Crystal record: LaAuZnSb2 (P3m1)

LaAuZnSb2 was modelled from LaAuZnAs2 (P3m1; itself a constructed crystal) by replacing As by Sb.

Our DFT code relaxed the cell in r2SCAN, with our DFT code's soft PAW datasets, plane waves to 500 eV, Gaussian smearing of 0.1 eV. A copy was also relaxed with the hybrid HSE06 (our DFT code), PBEsol (our DFT code) and the machine-learned potential PET-OMat-S.

Computing times, on virtual CPUs of a shared AMD EPYC server
Method | k-points | One run
r2SCAN (our DFT code) | 10×10×6 | 1.7 min on 1 CPU
r2SCAN (VASP) | 10×10×6 | not given
PBEsol (our DFT code) | 10×10×6 | 50 s on 1 CPU
MS1 (VASP) | 10×10×6 | not given
HSEsol (VASP) | 6×6×3 | not given
HSE06 (our DFT code) | 10×10×6 | 1.9 min on 8 CPUs
PET-OMat-S | n/a | under 1 s on 1 CPU
One run is the wall time to compute the 5-atom cell from scratch, at fixed geometry with those k-points, plus any analysis of its bands, orbitals and charges, which differs between methods.

Spin-orbit coupling is left out of the properties listed below, though the crystal holds Sb.

The crystal is trigonal (P3m1). Its primitive cell in POSCAR format:
LaAuZnSb2
1.0
4.6069 0 0
-2.3035 3.9897 0
0 0 7.5811
Zn Sb La Au
1 2 1 1
Direct
0.6667 0.3333 0.6467
0.3333 0.6667 0.7496
0.6667 0.3333 0.2975
0 0 0.0031
0.3333 0.6667 0.2278

Zn has 4 Sb at 2.65 to 2.77 Å.

Band gap (eV): r2SCAN gives 0.00, HSE06 gives 0.20, PBEsol gives 0.00
Formation energy (eV/atom): r2SCAN gives −0.693, HSE06 gives −0.712, PBEsol gives −0.567, PET-OMat-S gives −0.582
Volume per atom (Å³): r2SCAN gives 27.87, HSE06 gives 27.92, PBEsol gives 26.83, PET-OMat-S gives 28.49
Bulk modulus (GPa): PET-OMat-S gives 50
Highest TO phonon at Γ (cm⁻¹): PBEsol gives 180, PET-OMat-S gives 167

It has no band gap in r2SCAN.

At 0 K, PBEsol finds no imaginary vibration at the zone centre, though PET-OMat-S finds a vibration that is very soft or unstable.